Relaxed structures from a DFT study of interstitial H near the interface of SiO2 on Si(110)

They can include metastable forms and reference structures, such as a clean host or a free molecule. Learned potentials proposed many of the starting structures, and made any amorphous part.

A periodic cell (H7O73Si152, charge +1), relaxed in r2SCAN:
232
Lattice="10.8886 0 0 0 11.5491 0 -0.1241 0.8352 31.0585" pbc="T T T"
Si 1.531 4.098 0.538
Si 1.507 0.317 0.607
Si 7.93 2.16 0.622
Si 7.967 6.082 0.629
Si 2.872 6.047 0.68
Si 1.444 7.898 0.667
Si 2.73 9.869 0.698
Si 6.635 0.209 0.83
Si 2.912 2.2 0.766
Si 6.678 4.134 0.841
Si 8.076 9.927 0.805
Si 6.696 8.036 0.854
Si 9.508 2.199 2.426
Si 0.034 4.115 2.432
Si 9.525 6.039 2.442
Si 0.018 0.297 2.486
Si 0 7.957 2.546
Si 9.549 9.908 2.617
Si 4.077 6.041 2.697
Si 3.998 9.883 2.687
Si 5.351 0.248 2.759
Si 4.059 2.206 2.786
Si 5.406 4.119 2.776
Si 5.388 7.994 2.77
Si 8.188 2.194 4.442
Si 8.192 6.041 4.449
Si 1.298 0.281 4.5
Si 1.292 4.125 4.47
Si 1.302 7.962 4.526
Si 6.822 0.269 4.571
Si 2.64 2.205 4.612
Si 6.841 4.12 4.592
Si 2.657 6.042 4.553
Si 6.833 7.969 4.594
Si 2.639 9.896 4.574
Si 8.185 9.898 4.551
Si 10.858 0.273 6.448
Si 9.502 2.194 6.41
Si 10.851 4.124 6.419
Si 9.499 6.049 6.42
Si 5.426 0.274 6.471
Si 4.06 2.201 6.487
Si 5.435 4.121 6.483
Si 4.061 6.041 6.455
Si 5.427 7.968 6.484
Si 10.857 7.966 6.466
Si 4.058 9.896 6.464
Si 9.51 9.895 6.484
Si 8.136 2.196 8.343
Si 1.338 4.122 8.348
Si 1.346 0.271 8.371
Si 6.776 0.271 8.394
Si 2.702 2.199 8.401
Si 6.779 4.121 8.405
Si 2.706 6.043 8.381
Si 8.133 6.049 8.351
Si 1.347 7.967 8.384
Si 6.771 7.971 8.414
Si 2.707 9.894 8.399
Si 8.133 9.894 8.393
Si 4.056 2.197 10.323
Si 9.504 2.194 10.264
Si -0.03 4.125 10.272
Si 5.419 4.122 10.328
Si 4.059 6.046 10.31
Si 9.501 6.051 10.271
Si -0.017 7.97 10.312
Si 5.418 7.971 10.343
Si 4.057 9.893 10.337
Si 9.508 9.89 10.303
Si -0.025 11.817 10.294
Si 5.413 11.819 10.314
Si 2.676 2.195 12.228
Si 8.139 2.192 12.188
Si 1.329 4.13 12.202
Si 6.787 4.125 12.242
Si 2.696 6.049 12.226
Si 8.147 6.054 12.201
Si 8.153 9.888 12.228
Si 1.328 11.812 12.23
Si 6.789 11.807 12.22
Si 1.335 7.973 12.256
Si 6.779 7.977 12.272
Si 2.696 9.896 12.269
Si 4.063 2.182 14.124
Si 9.524 2.19 14.083
Si -0.03 4.123 14.123
Si 4.066 6.058 14.142
Si 9.502 6.063 14.121
Si 5.409 11.817 14.129
Si 5.406 4.111 14.157
Si -0.01 7.978 14.201
Si 5.406 7.983 14.207
Si 4.034 9.897 14.225
Si 9.5 9.884 14.16
Si -0.023 11.808 14.162
Si 8.215 2.215 16.012
Si 1.419 4.091 15.981
Si 2.693 6.049 16.042
Si 8.07 6.047 15.983
Si 8.083 9.887 16.047
Si 6.813 11.853 16.015
Si 2.746 2.16 16.055
Si 6.77 4.098 16.073
Si 1.315 11.838 16.112
Si 1.304 7.968 16.183
Si 6.698 7.98 16.187
Si 2.692 9.907 16.204
Si 9.478 5.907 17.812
Si 9.591 2.29 17.944
Si 0.141 4.162 17.898
Si 9.43 9.93 17.939
Si 5.43 11.844 17.897
Si 4.085 2.208 18.004
Si 5.43 4.13 18.032
Si 3.993 5.996 17.986
Si 10.674 7.927 18.031
Si -0.05 11.798 18.051
Si 5.29 7.93 18.158
Si 4.027 9.981 18.212
O 8.412 2.635 19.109
O 8.536 5.437 19.098
H 3.221 2.134 19.219
H 7.091 1.261 19.329
O 0.984 4.313 19.32
O 3.053 5.959 19.334
O 8.507 10.068 19.333
O 6.601 11.944 19.317
O 6.306 4.095 19.45
O 0.86 11.586 19.407
O 6.093 7.648 19.59
O 3.176 10.34 19.583
Si 7.902 4.088 19.719
Si 1.877 5.32 20.234
Si 0.282 7.918 20.315
Si 7.5 10.817 20.305
Si 1.783 10.663 20.375
O 1.115 9.242 20.741
O 0.99 6.539 20.816
H 9.852 7.999 20.972
O 6.527 9.768 21.005
Si 6.068 8.189 21.106
O 8.343 4.053 21.246
O 8.131 11.873 21.326
O 2.494 4.502 21.466
O 4.6 8.217 21.785
O 1.937 11.461 21.754
O 6.991 7.256 22.06
O 4.952 3.968 22.342
O 3.105 2.09 22.367
Si 3.358 3.679 22.528
Si 8.742 4.592 22.707
O 9.175 6.161 22.738
Si 7.719 0.837 22.832
O 6.628 2.014 22.76
Si 2.088 0.98 22.959
O 9.976 3.728 23.255
Si 8.113 7.279 23.255
O 0.718 1.702 23.429
Si 6.085 3.414 23.371
Si 4.431 8.333 23.401
O 8.417 8.879 23.423
O 9.047 1.282 23.589
O 7.366 4.387 23.556
O 7.018 11.154 23.559
O 3.196 9.281 23.771
Si 10.231 2.304 23.99
O 4.12 6.855 23.997
O 5.821 8.921 24.012
O 2.947 4.044 24.058
Si 7.228 9.702 24.205
O 2.691 11.775 24.259
O 0.777 10.089 24.608
O 5.356 3.261 24.814
O 7.852 6.848 24.811
H 0.332 9.252 24.755
Si 2.376 10.265 24.77
Si 3.909 3.788 25.35
Si 3.617 6.689 25.538
O 10.147 2.542 25.59
O 2.014 6.945 25.633
O 7.599 9.915 25.757
O 10.299 7.164 25.904
O 9.082 4.883 26.115
O 4.024 5.225 26.095
Si 8.821 6.479 26.069
O 3.274 2.67 26.305
O 2.852 10.012 26.298
H 6.707 12.254 26.28
O 4.378 7.848 26.356
Si 0.815 7.026 26.715
Si 9.468 3.444 26.755
Si 6.776 10.885 26.79
O 5.304 10.283 26.944
Si 4.072 9.273 27.066
O 8.126 2.799 27.399
O 8.13 7.041 27.411
O 1.37 1.298 27.568
Si 2.65 2.266 27.731
O 0.876 5.743 27.663
O 1.025 8.296 27.675
O 10.47 3.583 28.018
O 7.48 10.851 28.24
O 9.864 12.015 28.344
O 2.179 3.619 28.494
O 9.694 9.412 28.493
O 3.737 1.466 28.627
Si 0.8 4.455 28.614
O 3.859 8.893 28.624
O 7.375 4.952 28.692
Si 0.542 12.114 28.746
O 5.921 2.835 28.841
Si 7.443 3.353 28.766
Si 7.414 6.55 28.772
O 5.906 7.141 28.85
Si 0.369 9.17 28.851
O 1.118 10.606 28.915
Si 8.939 10.791 28.888
Si 4.761 7.989 29.63
Si 4.805 2.047 29.693
O 8.296 2.91 30.084
O 8.295 6.982 30.076
O 0.675 1.328 30.171
O 0.568 4.87 30.158
O 0.487 8.494 30.31
O 3.764 6.99 30.428
O 5.534 0.885 30.545
O 8.864 10.872 30.494
O 5.518 8.992 30.642
H 3.549 10.704 30.616
O 4.01 3.029 30.703
H 5.592 5.028 30.77

A periodic cell (H7O73Si152, net moment 1 μB), relaxed in r2SCAN:
232
Lattice="10.8886 0 0 0 11.5491 0 -0.1241 0.8352 31.0585" pbc="T T T"
Si 1.526 4.099 0.531
Si 1.506 0.319 0.613
Si 7.931 2.159 0.619
Si 7.963 6.082 0.642
Si 2.869 6.048 0.681
Si 1.439 7.9 0.674
Si 2.727 9.87 0.704
Si 6.633 0.209 0.829
Si 2.913 2.202 0.762
Si 6.676 4.132 0.845
Si 8.075 9.927 0.809
Si 6.693 8.036 0.861
Si 9.505 2.2 2.428
Si 0.033 4.115 2.43
Si 0.017 0.299 2.491
Si 9.523 6.04 2.45
Si -0.003 7.959 2.552
Si 9.546 9.91 2.621
Si 4.073 6.041 2.697
Si 3.996 9.885 2.692
Si 5.35 0.25 2.76
Si 4.055 2.207 2.786
Si 5.403 4.119 2.78
Si 5.384 7.994 2.775
Si 8.186 2.195 4.445
Si 1.295 0.282 4.506
Si 1.289 4.126 4.471
Si 8.19 6.041 4.457
Si 1.3 7.964 4.531
Si 6.818 0.27 4.574
Si 2.638 2.206 4.616
Si 6.837 4.12 4.596
Si 2.655 6.043 4.556
Si 6.83 7.97 4.599
Si 2.638 9.897 4.579
Si 8.182 9.9 4.555
Si 9.498 2.195 6.415
Si 10.849 4.125 6.423
Si 9.496 6.049 6.427
Si 5.423 0.275 6.477
Si 10.855 0.274 6.454
Si 4.057 2.203 6.493
Si 5.432 4.122 6.488
Si 4.058 6.042 6.457
Si 5.424 7.969 6.489
Si 10.854 7.967 6.471
Si 4.055 9.897 6.47
Si 9.506 9.896 6.49
Si 8.132 2.198 8.348
Si 1.343 0.272 8.376
Si 6.769 0.273 8.402
Si 2.7 2.2 8.408
Si 1.336 4.122 8.351
Si 6.774 4.123 8.411
Si 2.703 6.044 8.382
Si 8.13 6.05 8.359
Si 1.344 7.97 8.388
Si 6.768 7.973 8.419
Si 2.705 9.895 8.405
Si 8.129 9.897 8.399
Si 4.051 2.198 10.333
Si 9.501 2.195 10.268
Si -0.032 4.123 10.272
Si 5.412 4.122 10.332
Si 4.056 6.049 10.311
Si 9.503 6.051 10.275
Si -0.025 7.975 10.314
Si 5.414 7.973 10.348
Si 4.052 9.896 10.343
Si 9.504 9.897 10.308
Si -0.027 11.819 10.299
Si 5.408 11.821 10.324
Si 2.675 2.197 12.242
Si 8.136 2.189 12.19
Si 1.324 4.132 12.205
Si 6.785 4.127 12.243
Si 8.15 6.05 12.203
Si 2.684 6.058 12.218
Si 8.148 9.895 12.233
Si 1.324 11.817 12.237
Si 6.778 11.812 12.233
Si 1.32 7.979 12.256
Si 6.785 7.974 12.268
Si 2.691 9.895 12.275
Si 4.066 2.192 14.139
Si 9.515 2.198 14.093
Si -0.034 4.125 14.13
Si 5.39 4.131 14.149
Si 4.063 6.074 14.117
Si 9.499 6.056 14.124
Si 5.407 11.818 14.149
Si -0.035 7.98 14.192
Si 5.415 7.981 14.194
Si 4.05 9.889 14.218
Si 9.486 9.887 14.172
Si -0.037 11.81 14.167
Si 8.125 2.226 15.962
Si 1.428 4.115 15.97
Si 8.081 6.047 15.994
Si 2.685 6.08 16.01
Si 8.065 9.891 16.049
Si 1.393 11.838 16.049
Si 2.783 2.199 16.094
Si 6.729 4.129 16.075
Si 6.764 11.837 16.063
Si 1.286 7.985 16.158
Si 6.698 7.973 16.182
Si 2.709 9.88 16.188
Si 9.48 5.982 17.842
Si 9.406 2.627 17.854
Si 0.158 4.244 17.881
Si 4.121 2.191 18.048
Si 5.384 4.172 18.039
Si 3.961 6.024 17.957
Si 10.716 7.941 18.048
Si 9.39 9.859 17.954
Si 0.154 11.456 17.964
Si 5.465 11.809 18.016
Si 5.302 7.923 18.151
Si 4.048 9.956 18.181
H 10.083 1.213 18.288
O 8.349 2.962 19.049
H 3.204 2.165 19.228
O 8.528 5.667 19.165
O 0.998 4.277 19.313
O 3.006 6 19.303
O 6.452 11.729 19.336
O 8.559 10.117 19.356
O 0.996 11.378 19.351
O 6.232 4.364 19.459
O 6.098 7.655 19.591
O 3.28 10.199 19.64
Si 7.819 4.331 19.744
Si 1.881 5.3 20.22
Si 0.305 7.887 20.348
Si 7.445 10.855 20.259
Si 1.894 10.539 20.416
O 0.952 6.472 20.833
O 1.206 9.145 20.842
H 9.871 8.007 20.991
Si 6.123 8.179 21.114
O 6.671 9.702 21.09
O 8.234 4.206 21.273
O 8.106 11.889 21.311
O 2.547 4.489 21.433
O 1.983 11.439 21.741
O 4.646 8.208 21.794
O 7.01 7.205 22.083
O 3.125 2.082 22.369
O 4.982 3.969 22.371
Si 3.387 3.672 22.518
Si 8.731 4.611 22.739
Si 7.721 0.823 22.808
O 6.644 2.017 22.81
O 9.21 6.164 22.834
Si 2.106 0.967 22.944
O 9.965 3.688 23.188
Si 8.116 7.278 23.286
O 0.729 1.685 23.406
Si 6.106 3.411 23.41
Si 4.462 8.328 23.4
O 8.433 8.872 23.449
O 9.059 1.242 23.584
O 7.39 4.374 23.638
O 7.016 11.158 23.572
O 3.224 9.278 23.767
Si 10.229 2.281 23.953
O 2.948 4.045 24.042
O 4.128 6.854 24.005
O 5.838 8.909 24.042
Si 7.24 9.709 24.206
O 2.694 11.769 24.258
H 0.365 9.207 24.65
O 0.794 10.064 24.598
O 5.349 3.267 24.845
O 7.827 6.862 24.846
Si 2.391 10.255 24.758
Si 3.894 3.791 25.345
Si 3.611 6.693 25.537
O 10.149 2.558 25.556
O 2.008 6.965 25.626
O 7.61 9.925 25.763
O 10.295 7.176 25.914
O 9.09 4.896 26.121
O 3.992 5.225 26.101
Si 8.817 6.49 26.08
H 6.697 0.711 26.29
O 3.249 2.672 26.296
O 2.859 10.009 26.294
O 4.374 7.837 26.372
Si 9.476 3.447 26.733
Si 0.814 7.034 26.714
Si 6.779 10.887 26.788
O 5.31 10.277 26.949
Si 4.076 9.271 27.066
O 8.136 2.804 27.392
O 8.143 7.046 27.434
O 1.368 1.296 27.576
Si 2.647 2.267 27.727
O 0.888 5.742 27.652
O 1.028 8.293 27.69
O 10.482 3.579 27.998
O 7.478 10.857 28.245
O 9.862 12.017 28.351
O 2.182 3.617 28.5
O 9.692 9.414 28.496
O 3.742 1.471 28.618
Si 0.803 4.456 28.604
O 3.862 8.899 28.629
O 7.375 4.951 28.698
O 5.931 2.831 28.839
Si 7.453 3.352 28.76
Si 7.417 6.55 28.784
Si 0.539 12.114 28.752
O 5.908 7.14 28.861
Si 0.366 9.171 28.856
O 1.116 10.607 28.923
Si 8.935 10.793 28.89
Si 4.761 7.993 29.633
Si 4.809 2.048 29.688
O 8.302 2.91 30.082
O 0.565 4.872 30.148
O 8.295 6.978 30.09
O 0.672 1.329 30.177
O 0.479 8.498 30.318
O 3.76 6.994 30.428
O 5.533 0.884 30.543
O 8.863 10.87 30.497
O 5.517 8.994 30.648
H 3.543 10.704 30.619
O 4.011 3.028 30.699
H 5.593 5.032 30.771

A periodic cell (H7O73Si152, net moment 1 μB), relaxed in r2SCAN:
232
Lattice="10.8886 0 0 0 11.5491 0 -0.1241 0.8352 31.0585" pbc="T T T"
Si 1.525 4.097 0.531
Si 1.504 0.317 0.609
Si 7.929 2.158 0.621
Si 7.96 6.08 0.64
Si 2.868 6.048 0.675
Si 1.438 7.899 0.669
Si 2.726 9.868 0.701
Si 6.634 0.206 0.829
Si 2.91 2.2 0.764
Si 6.672 4.13 0.846
Si 8.076 9.924 0.805
Si 6.69 8.035 0.858
Si 9.504 2.195 2.428
Si 0.032 4.11 2.431
Si 9.521 6.034 2.448
Si 0.015 0.293 2.488
Si -0.004 7.952 2.548
Si 9.545 9.902 2.619
Si 4.071 6.036 2.695
Si 3.994 9.879 2.689
Si 5.348 0.244 2.757
Si 4.053 2.201 2.787
Si 5.4 4.113 2.78
Si 5.383 7.989 2.774
Si 8.185 2.186 4.446
Si 1.292 0.272 4.503
Si 1.287 4.117 4.472
Si 8.188 6.032 4.455
Si 1.298 7.954 4.528
Si 6.817 0.261 4.57
Si 2.635 2.196 4.615
Si 6.835 4.111 4.595
Si 2.654 6.034 4.555
Si 6.828 7.96 4.597
Si 2.635 9.888 4.575
Si 8.181 9.89 4.553
Si 9.496 2.183 6.417
Si 10.847 4.112 6.424
Si 9.493 6.036 6.426
Si 5.422 0.263 6.47
Si 10.852 0.262 6.452
Si 4.054 2.189 6.49
Si 5.43 4.108 6.487
Si 4.055 6.028 6.459
Si 5.422 7.956 6.488
Si 10.853 7.954 6.468
Si 4.053 9.885 6.465
Si 9.504 9.883 6.488
Si 1.341 0.257 8.374
Si 6.769 0.257 8.393
Si 2.698 2.185 8.405
Si 8.132 2.182 8.353
Si 1.331 4.106 8.355
Si 6.771 4.105 8.41
Si 2.702 6.027 8.387
Si 8.125 6.033 8.355
Si 1.342 7.951 8.385
Si 6.764 7.955 8.419
Si 2.702 9.879 8.399
Si 8.127 9.879 8.398
Si 4.049 2.181 10.329
Si 9.496 2.174 10.28
Si -0.037 4.106 10.28
Si 5.415 4.103 10.335
Si 4.053 6.026 10.321
Si 9.492 6.03 10.274
Si -0.026 7.947 10.309
Si 4.05 9.875 10.335
Si 9.505 9.873 10.307
Si -0.028 11.801 10.298
Si 5.408 11.803 10.311
Si 5.414 7.953 10.351
Si 2.668 2.181 12.234
Si 8.137 2.166 12.213
Si 1.312 4.108 12.218
Si 6.788 4.101 12.247
Si 2.692 6.024 12.24
Si 8.145 6.031 12.209
Si 8.155 9.874 12.234
Si 1.323 11.794 12.234
Si 6.78 11.786 12.214
Si 1.32 7.943 12.252
Si 6.785 7.96 12.274
Si 2.675 9.864 12.255
Si 4.056 2.165 14.125
Si 9.523 2.161 14.124
Si 4.087 6.043 14.146
Si 9.495 6.037 14.132
Si 5.363 11.776 14.086
Si -0.031 4.103 14.155
Si 5.418 4.083 14.165
Si -0.026 7.954 14.196
Si 5.42 7.97 14.208
Si 4.011 9.857 14.198
Si 9.496 9.871 14.171
Si -0.018 11.789 14.172
Si 1.461 4.105 15.981
Si 8.081 6.033 16.007
Si 2.723 6.057 16.047
Si 6.704 11.802 15.988
Si 8.155 2.149 16.056
Si 2.772 2.16 16.078
Si 6.774 4.079 16.093
Si 8.072 9.903 16.05
Si 1.343 11.834 16.104
Si 1.302 7.957 16.16
Si 6.713 7.974 16.192
Si 2.675 9.88 16.167
H 8.2 1.333 17.479
Si 9.509 5.971 17.832
Si 9.685 2.371 17.948
Si 0.208 4.244 17.902
Si 4.118 2.174 18.027
Si 5.45 4.108 18.047
Si 4.041 5.996 17.989
Si 10.688 7.99 18.011
Si 9.418 9.991 17.955
Si -0.03 11.84 18.028
Si 5.442 11.783 17.983
Si 5.301 7.942 18.159
Si 3.983 9.962 18.16
H 3.21 2.168 19.214
O 8.663 2.855 19.152
O 8.581 5.59 19.152
O 1.049 4.403 19.325
O 6.432 11.696 19.299
O 6.388 4.144 19.411
O 3.132 6.009 19.361
O 8.551 10.102 19.36
O 0.869 11.644 19.396
O 3.111 10.268 19.54
O 6.104 7.677 19.595
Si 7.973 4.201 19.731
Si 7.434 10.857 20.247
Si 1.937 5.396 20.251
Si 0.273 7.96 20.307
Si 1.764 10.689 20.356
O 1.056 6.625 20.82
O 1.018 9.322 20.779
H 9.829 7.955 20.938
Si 6.119 8.194 21.122
O 6.667 9.717 21.102
O 8.289 4.178 21.29
O 8.077 11.917 21.284
O 2.527 4.572 21.496
O 1.988 11.502 21.724
O 4.636 8.227 21.789
O 6.996 7.219 22.097
O 3.12 2.14 22.376
O 4.978 4.02 22.386
Si 3.382 3.727 22.545
Si 8.753 4.628 22.748
Si 7.714 0.857 22.783
O 6.625 2.042 22.796
O 9.211 6.189 22.825
Si 2.113 1.008 22.94
O 9.998 3.743 23.24
Si 8.112 7.294 23.288
O 0.736 1.711 23.426
Si 6.109 3.441 23.406
Si 4.453 8.351 23.396
O 9.058 1.296 23.536
O 8.426 8.888 23.451
O 7.402 4.392 23.633
O 7.035 11.19 23.57
O 3.205 9.288 23.764
Si 10.233 2.308 23.959
O 4.137 6.875 24.007
O 5.825 8.95 24.032
O 2.956 4.076 24.078
Si 7.235 9.736 24.198
O 2.714 11.794 24.241
H 0.364 9.254 24.625
O 0.792 10.112 24.602
Si 2.393 10.286 24.75
O 5.365 3.289 24.849
O 7.83 6.871 24.848
Si 3.917 3.814 25.365
Si 3.624 6.71 25.54
O 10.132 2.544 25.568
O 2.018 6.964 25.632
O 7.598 9.942 25.76
O 10.299 7.172 25.916
O 9.085 4.896 26.125
O 4.023 5.251 26.118
Si 8.819 6.492 26.079
H 6.7 0.731 26.296
O 3.275 2.693 26.317
O 2.861 10.037 26.287
O 4.378 7.866 26.368
Si 9.47 3.447 26.737
Si 0.819 7.035 26.713
Si 6.777 10.906 26.789
O 5.305 10.305 26.963
Si 4.072 9.296 27.064
O 8.131 2.808 27.399
O 8.145 7.047 27.435
O 1.373 1.305 27.572
Si 2.651 2.275 27.734
O 0.89 5.749 27.661
O 1.032 8.299 27.684
O 10.479 3.584 28
O 7.481 10.866 28.244
O 9.865 12.023 28.349
O 2.179 3.62 28.512
O 9.695 9.42 28.492
O 3.736 1.469 28.63
Si 0.799 4.46 28.607
O 3.857 8.911 28.626
O 7.365 4.955 28.703
Si 0.543 12.12 28.747
O 5.927 2.832 28.845
Si 7.447 3.357 28.764
Si 7.413 6.554 28.782
O 5.905 7.149 28.858
Si 0.369 9.176 28.85
O 1.119 10.612 28.919
Si 8.939 10.798 28.886
Si 4.756 8 29.627
Si 4.808 2.046 29.693
O 8.299 2.914 30.085
O 8.291 6.98 30.09
O 0.674 1.331 30.174
O 0.558 4.872 30.153
O 0.48 8.502 30.312
O 3.757 6.999 30.422
O 5.533 0.879 30.544
O 8.865 10.871 30.495
O 5.513 8.996 30.648
H 3.542 10.702 30.617
O 4.014 3.026 30.708
H 5.587 5.03 30.774

A periodic cell (H7O73Si152, charge -1), relaxed in r2SCAN:
232
Lattice="10.8886 0 0 0 11.5491 0 -0.1241 0.8352 31.0585" pbc="T T T"
Si 1.528 4.097 0.537
Si 1.504 0.314 0.617
Si 7.93 2.156 0.632
Si 7.963 6.08 0.644
Si 2.872 6.046 0.686
Si 1.441 7.896 0.677
Si 2.729 9.867 0.71
Si 6.632 0.205 0.837
Si 2.91 2.198 0.77
Si 8.075 9.924 0.811
Si 6.675 4.131 0.852
Si 6.691 8.034 0.862
Si 9.506 2.198 2.436
Si 0.034 4.114 2.436
Si 0.017 0.297 2.496
Si 9.522 6.038 2.453
Si -0.001 7.956 2.554
Si 9.546 9.907 2.625
Si 4.074 6.04 2.703
Si 3.996 9.882 2.698
Si 5.35 0.248 2.765
Si 4.054 2.205 2.792
Si 5.404 4.117 2.787
Si 5.387 7.993 2.779
Si 1.296 0.281 4.511
Si 8.189 2.195 4.455
Si 1.29 4.126 4.478
Si 8.192 6.041 4.463
Si 1.3 7.963 4.536
Si 6.82 0.27 4.578
Si 2.64 2.205 4.622
Si 6.838 4.119 4.603
Si 2.657 6.043 4.563
Si 6.831 7.97 4.604
Si 2.639 9.896 4.584
Si 8.185 9.899 4.562
Si 9.501 2.196 6.425
Si 10.853 4.126 6.43
Si 9.498 6.05 6.434
Si 5.426 0.276 6.479
Si 10.859 0.275 6.462
Si 4.057 2.202 6.5
Si 5.435 4.121 6.496
Si 4.06 6.042 6.467
Si 5.427 7.97 6.498
Si 10.858 7.968 6.478
Si 4.056 9.898 6.475
Si 9.508 9.898 6.498
Si 1.346 0.274 8.386
Si 6.772 0.276 8.404
Si 2.705 2.202 8.419
Si 8.137 2.199 8.361
Si 1.338 4.123 8.362
Si 6.776 4.122 8.419
Si 2.708 6.045 8.394
Si 8.13 6.051 8.365
Si 1.348 7.969 8.395
Si 6.771 7.975 8.428
Si 2.71 9.897 8.412
Si 8.134 9.899 8.411
Si 5.418 0.278 10.327
Si 4.052 2.202 10.348
Si 9.501 2.195 10.287
Si -0.032 4.128 10.284
Si 5.419 4.124 10.342
Si 4.063 6.053 10.324
Si 9.497 6.053 10.284
Si -0.02 7.967 10.318
Si 4.06 9.898 10.348
Si 9.51 9.892 10.322
Si -0.021 11.819 10.312
Si 5.423 7.977 10.36
Si 8.14 2.19 12.216
Si 1.333 4.141 12.207
Si 2.699 6.06 12.237
Si 8.148 6.056 12.218
Si 1.334 11.817 12.246
Si 6.79 11.796 12.232
Si 2.679 2.207 12.261
Si 6.789 4.128 12.254
Si 1.322 7.973 12.263
Si 6.787 7.985 12.29
Si 2.686 9.889 12.27
Si 8.168 9.893 12.255
Si 9.547 2.2 14.103
Si -0.022 4.142 14.128
Si 4.091 6.06 14.145
Si 9.495 6.074 14.145
Si 5.39 11.78 14.111
Si 4.083 2.168 14.152
Si 5.418 4.104 14.17
Si -0.037 7.997 14.201
Si 5.423 7.985 14.23
Si 4.026 9.874 14.213
Si 9.469 9.907 14.222
Si -0.022 11.809 14.172
Si 8.272 2.243 16.042
Si 1.461 4.097 15.963
Si 2.715 6.062 16.041
Si 8.053 6.076 16.003
Si 6.58 0.586 16.095
H 5.664 1.968 16.06
Si 2.778 2.158 16.092
Si 6.795 4.091 16.071
Si 7.987 10.055 16.059
Si 1.325 11.849 16.114
Si 1.299 7.967 16.162
Si 6.737 8.046 16.197
Si 2.672 9.894 16.181
Si 9.499 5.953 17.809
Si 9.667 2.343 17.94
Si 0.181 4.211 17.869
Si 9.384 9.977 17.922
Si 5.457 4.091 18.022
Si 4.047 5.978 17.972
Si 10.668 7.985 18.005
Si -0.056 11.818 18.043
Si 4.086 2.186 18.07
Si 5.295 7.934 18.143
Si 5.396 11.781 18.093
Si 3.964 9.938 18.193
O 8.593 2.758 19.137
O 8.602 5.516 19.14
H 3.141 2.267 19.231
O 1.01 4.376 19.305
O 3.124 5.962 19.342
O 8.528 10.092 19.346
O 6.372 4.139 19.413
O 0.845 11.607 19.415
O 6.377 11.67 19.42
O 6.103 7.661 19.587
O 3.053 10.173 19.569
Si 7.96 4.138 19.707
Si 1.917 5.36 20.218
Si 0.244 7.92 20.292
Si 7.437 10.819 20.277
Si 1.716 10.634 20.372
O 1.053 6.595 20.805
O 0.943 9.289 20.826
H 9.795 7.871 20.914
Si 6.124 8.154 21.115
O 6.709 9.66 21.149
O 8.297 4.117 21.27
O 8.11 11.86 21.324
O 2.5 4.531 21.473
O 1.96 11.448 21.744
O 4.639 8.2 21.786
O 6.978 7.162 22.102
O 3.09 2.103 22.374
O 4.957 3.97 22.366
Si 3.357 3.691 22.519
Si 8.741 4.581 22.725
Si 7.708 0.815 22.802
O 6.609 1.993 22.797
O 9.201 6.141 22.822
Si 2.09 0.968 22.941
O 9.981 3.702 23.247
Si 8.101 7.245 23.28
O 0.713 1.665 23.44
Si 6.091 3.4 23.385
Si 4.455 8.32 23.388
O 8.422 8.838 23.452
O 9.029 1.267 23.592
O 7.383 4.353 23.607
O 7.024 11.15 23.592
O 3.21 9.261 23.761
Si 10.219 2.276 23.976
O 4.127 6.847 24.004
O 5.823 8.906 24.044
O 2.941 4.051 24.057
Si 7.235 9.689 24.198
O 2.702 11.769 24.25
H 0.405 9.192 24.446
O 0.795 10.051 24.62
Si 2.394 10.255 24.746
O 5.35 3.264 24.833
O 7.82 6.828 24.846
Si 3.901 3.789 25.343
Si 3.612 6.686 25.534
O 10.142 2.527 25.586
O 2.007 6.951 25.626
O 7.606 9.892 25.762
O 10.289 7.15 25.914
O 9.081 4.874 26.137
O 4.003 5.222 26.106
Si 8.811 6.468 26.078
O 3.263 2.671 26.305
O 2.867 10.015 26.285
H 6.713 12.239 26.278
O 4.369 7.832 26.374
Si 9.472 3.428 26.749
Si 0.81 7.025 26.707
Si 6.786 10.868 26.779
O 5.314 10.27 26.958
Si 4.075 9.269 27.061
O 8.132 2.789 27.412
O 8.14 7.033 27.433
O 1.372 1.292 27.577
Si 2.651 2.264 27.729
O 0.886 5.735 27.654
O 1.026 8.282 27.686
O 10.478 3.571 28.015
O 7.484 10.845 28.239
O 9.867 12.009 28.352
O 2.181 3.612 28.504
O 9.696 9.406 28.502
O 3.74 1.465 28.626
Si 0.802 4.452 28.608
O 3.859 8.897 28.626
O 7.37 4.945 28.708
Si 7.449 3.347 28.773
Si 7.414 6.544 28.785
Si 0.544 12.107 28.751
O 5.926 2.829 28.851
O 5.906 7.138 28.863
Si 0.371 9.163 28.853
O 1.121 10.599 28.918
Si 8.938 10.785 28.89
Si 4.759 7.992 29.632
Si 4.805 2.042 29.696
O 8.299 2.907 30.094
O 8.293 6.975 30.09
O 0.675 1.318 30.178
O 0.569 4.872 30.152
O 0.488 8.493 30.317
O 3.76 6.994 30.43
O 5.533 0.879 30.549
O 8.859 10.868 30.496
O 5.517 8.992 30.646
H 3.541 10.702 30.622
O 4.008 3.023 30.706
H 5.593 5.026 30.777
